Relaxed structures: Fm-3m InTe(110) on Cc Cu2SiSe3(010)

3 cells of InTe(110) on 2 of Cu2SiSe3(010), with [1-1-2] along [101]; the film is strained by +2.5% and +0.6% in the plane and −1.3% along its normal. The learned potential PET-MAD placed the film on the substrate, for up to three pairs of terminations. DFT then relaxed up to 6 Å on each side of the interface, with the rest of the substrate held and the rest of the film rigid, and the same atoms of each slab alone.

The interface (32 Cu, 18 In, 48 Se, 16 Si and 18 Te atoms), relaxed in r2SCAN+rVV10:
132
Lattice="-4.5452 6.3166 0 -8.761 -6.3166 0 0 0 50.4" pbc="T T F"
Se -10.939 -0.908 7.683
Se -4.286 -0.908 7.683
Se -8.693 -3.877 7.842
Se -6.585 2.44 7.842
Si -10.57 -2.92 8.538
Si -8.462 3.396 8.538
Cu -12.743 0.263 8.688
Cu -6.09 0.263 8.688
Cu -10.049 -0.162 9.783
Cu -3.396 -0.162 9.783
Se -9.907 2.298 9.836
Se -3.254 2.298 9.836
Cu -7.656 -3.243 9.928
Cu -5.548 3.074 9.928
Se -7.686 -0.817 10.055
Se -5.579 5.5 10.055
Cu -4.398 -3.156 11.843
Cu -2.29 3.161 11.843
Se -11.027 -0.764 11.898
Se -4.374 -0.764 11.898
Si -6.551 -0.161 11.872
Si -4.443 6.156 11.872
Se -8.753 -4.074 11.951
Se -6.645 2.242 11.951
Se -7.706 -0.912 13.796
Se -5.598 5.404 13.796
Si -7.582 -3.311 13.867
Cu -9.979 -0.002 13.891
Cu -3.326 -0.002 13.891
Se -9.957 2.386 13.865
Se -3.304 2.386 13.865
Si -5.474 3.006 13.867
Se -8.721 -3.958 15.704
Cu -13.252 -0.017 15.739
Cu -6.598 -0.017 15.739
Se -6.614 2.358 15.704
Cu -10.979 -3.175 15.855
Se -10.994 -0.8 15.89
Se -4.341 -0.8 15.89
Cu -8.871 3.141 15.855
Cu -7.707 -3.161 17.703
Se -7.684 -0.773 17.729
Si -9.854 -0.152 17.728
Si -3.201 -0.152 17.728
Cu -5.599 3.156 17.703
Se -5.577 5.544 17.729
Se -9.979 2.246 17.798
Se -3.326 2.246 17.798
Se -11.033 -0.912 19.639
Se -4.38 -0.912 19.639
Se -8.738 -3.931 19.708
Si -10.909 -3.311 19.709
Cu -6.653 -0.002 19.734
Se -6.63 2.386 19.708
Si -8.801 3.006 19.709
Cu -4.545 6.314 19.734
Se -9.94 2.358 21.547
Se -3.287 2.358 21.547
Cu -9.925 -0.017 21.582
Cu -3.272 -0.017 21.582
Cu -7.652 -3.175 21.698
Se -7.667 -0.8 21.733
Cu -5.544 3.141 21.698
Se -5.56 5.517 21.733
Cu -8.925 3.156 23.546
Cu -2.272 3.156 23.546
Se -8.76 -4.071 23.641
Se -11.011 -0.773 23.572
Se -4.358 -0.773 23.572
Si -13.181 -0.152 23.57
Si -6.528 -0.152 23.57
Se -6.652 2.246 23.641
Se -5.66 5.385 25.427
Se -7.665 -0.879 25.496
Cu -9.886 0.083 25.482
Se -3.321 2.328 25.526
Se -5.387 -3.869 25.604
Si -7.58 -3.289 25.568
Si -5.479 2.991 25.556
Cu -3.435 -0.057 25.668
Cu -13.167 0.016 27.195
Se -8.73 -3.941 27.391
Se -10.967 -0.837 27.372
Se -6.609 2.366 27.421
Cu -6.533 -0.015 27.465
Cu -2.281 3.119 27.524
Cu -8.887 3.114 27.673
Se -4.303 -0.819 27.751
Cu -5.18 3.549 28.869
Se -7.707 -0.866 29.346
Se -0.842 -0.465 29.282
Si -9.917 -0.348 29.317
Cu -7.577 -3.249 29.415
Si -3.036 0.078 29.452
Se -9.95 2.009 29.558
Se -3.244 2.406 29.578
In -10.842 -1.943 31.309
Te -8.386 -3.517 31.91
In -3.317 -0.555 32.003
Te -6.452 0.798 32.041
In -9.148 1.689 32.104
Te -5.042 4.687 32.293
In -7.34 -1.46 33.799
Te -4.432 -2.432 33.913
Te -10.287 -0.304 33.895
In -8.664 -5.635 33.983
Te -2.889 1.503 34.056
In -5.654 2.6 34.156
Te -7.978 -3.554 36.119
In -10.927 -2.517 36.243
Te -6.603 0.624 36.201
Te -5.194 4.847 36.234
In -3.578 -0.361 36.322
In -9.568 1.677 36.291
In -8.691 -5.677 38.291
In -7.286 -1.466 38.291
In -5.881 2.746 38.291
Te -4.309 -2.516 38.373
Te -10.26 -0.411 38.373
Te -2.904 1.695 38.373
Te -7.982 -3.573 40.401
Te -6.577 0.638 40.401
Te -5.171 4.849 40.401
In -10.968 -2.525 40.707
In -3.612 -0.419 40.707
In -9.563 1.686 40.707
In -8.683 -5.679 42.534
In -7.278 -1.468 42.534
In -5.873 2.743 42.534
Te -4.305 -2.525 42.693
Te -10.256 -0.419 42.693
Te -2.9 1.686 42.693

The strained slab of Fm-3m InTe(110) alone (18 In and 18 Te atoms), relaxed in r2SCAN+rVV10:
36
Lattice="-4.5452 6.3166 0 -8.761 -6.3166 0 0 0 25.6" pbc="T T F"
In -3.651 -0.468 7.36
In -9.531 1.784 7.358
Te -8.309 -3.404 7.515
Te -4.875 4.726 7.514
Te -6.591 0.66 7.613
In -10.972 -2.499 8.106
In -8.698 -5.658 9.491
In -7.291 -1.421 9.551
In -5.889 2.739 9.552
Te -4.32 -2.5 9.666
Te -10.274 -0.222 9.707
Te -2.909 1.54 9.707
Te -8.02 -3.548 11.777
Te -6.592 0.655 11.821
Te -5.163 4.859 11.777
In -10.97 -2.505 11.93
In -3.625 -0.458 11.919
In -9.554 1.767 11.919
In -8.699 -5.665 13.904
In -7.294 -1.454 13.904
In -5.889 2.757 13.904
Te -4.317 -2.504 13.986
Te -10.268 -0.399 13.986
Te -2.912 1.707 13.986
Te -7.99 -3.561 16.014
Te -6.585 0.65 16.014
Te -5.179 4.861 16.014
In -10.976 -2.513 16.319
In -3.62 -0.408 16.319
In -9.571 1.698 16.319
In -8.691 -5.667 18.147
In -7.286 -1.456 18.147
In -5.881 2.755 18.147
Te -4.313 -2.513 18.306
Te -10.264 -0.408 18.306
Te -2.908 1.698 18.306
